Relaxed crystal structures

Sn7GeO16 (Immm), relaxed in r2SCAN:
{"group": "Immm", "cell": {"a": 6.671, "b": 6.682, "c": 12.634}, "sites": [["Sn", "2a", 0, 0, 0], ["Sn", "4i", 0, 0, 0.2544], ["Sn", "4j", 0.5, 0, 0.1233], ["Sn", "4j", 0.5, 0, 0.3765], ["Ge", "2c", 0.5, 0.5, 0], ["O", "4e", 0.3035, 0, 0], ["O", "4f", 0.2051, 0.5, 0], ["O", "8l", 0, 0.1872, 0.3849], ["O", "8l", 0, 0.1944, 0.1268], ["O", "8m", 0.3064, 0, 0.2491]]}

Ce7ZrO16 (P4/mmm), relaxed in r2SCAN:
{"group": "P4/mmm", "cell": {"a": 7.632, "c": 5.392}, "sites": [["Ce", "1a", 0, 0, 0], ["Ce", "2f", 0, 0.5, 0], ["Ce", "4k", 0.2534, 0.2534, 0.5], ["Zr", "1c", 0.5, 0.5, 0], ["O", "8s", 0.2524, 0, 0.2507], ["O", "8t", 0.2592, 0.5, 0.2423]]}

CeHf7O16 (P1), relaxed in r2SCAN:
{"group": "P1", "cell": {"a": 7.175, "b": 7.263, "c": 7.323, "alpha": 60.39, "beta": 60.82, "gamma": 89.68}, "sites": [["Ce", "1a", 0.0023, 0.0022, -0.0019], ["Hf", "1a", 0.0262, 0.5426, 0.9484], ["Hf", "1a", 0.0468, 0.026, 0.4463], ["Hf", "1a", 0.4942, 0.0048, 0.5104], ["Hf", "1a", 0.5095, 0.4938, 0.0093], ["Hf", "1a", 0.522, 0.0413, 0.9453], ["Hf", "1a", 0.5367, 0.5188, 0.4494], ["Hf", "1a", 0.9918, 0.5157, 0.5098], ["O", "1a", 0.0025, 0.3403, 0.8346], ["O", "1a", 0.1247, 0.8931, 0.7357], ["O", "1a", 0.1734, 0.8742, 0.2228], ["O", "1a", 0.1776, 0.3576, 0.1166], ["O", "1a", 0.3072, 0.4824, 0.3537], ["O", "1a", 0.3712, 0.6757, 0.6178], ["O", "1a", 0.4018, 0.1703, 0.697], ["O", "1a", 0.4065, 0.116, 0.2439], ["O", "1a", 0.4896, 0.8112, 0.8515], ["O", "1a", 0.6162, 0.3974, 0.7494], ["O", "1a", 0.6561, 0.8439, 0.1289], ["O", "1a", 0.6726, 0.3887, 0.2016], ["O", "1a", 0.8153, 0.0088, 0.3499], ["O", "1a", 0.8731, 0.1701, 0.6353], ["O", "1a", 0.8761, 0.6771, 0.7083], ["O", "1a", 0.8963, 0.6036, 0.2544]]}

CeZr7O16 (P-4m2), relaxed in r2SCAN:
{"group": "P-4m2", "cell": {"a": 7.27, "c": 5.251}, "sites": [["Ce", "1a", 0, 0, 0], ["Zr", "1b", 0.5, 0.5, 0], ["Zr", "2g", 0, 0.5, 0.0021], ["Zr", "4i", 0.2527, 0.2527, 0.5], ["O", "4j", 0.2487, 0, 0.7003], ["O", "4j", 0.267, 0, 0.2171], ["O", "4k", 0.2444, 0.5, 0.1948], ["O", "4k", 0.2687, 0.5, 0.695]]}
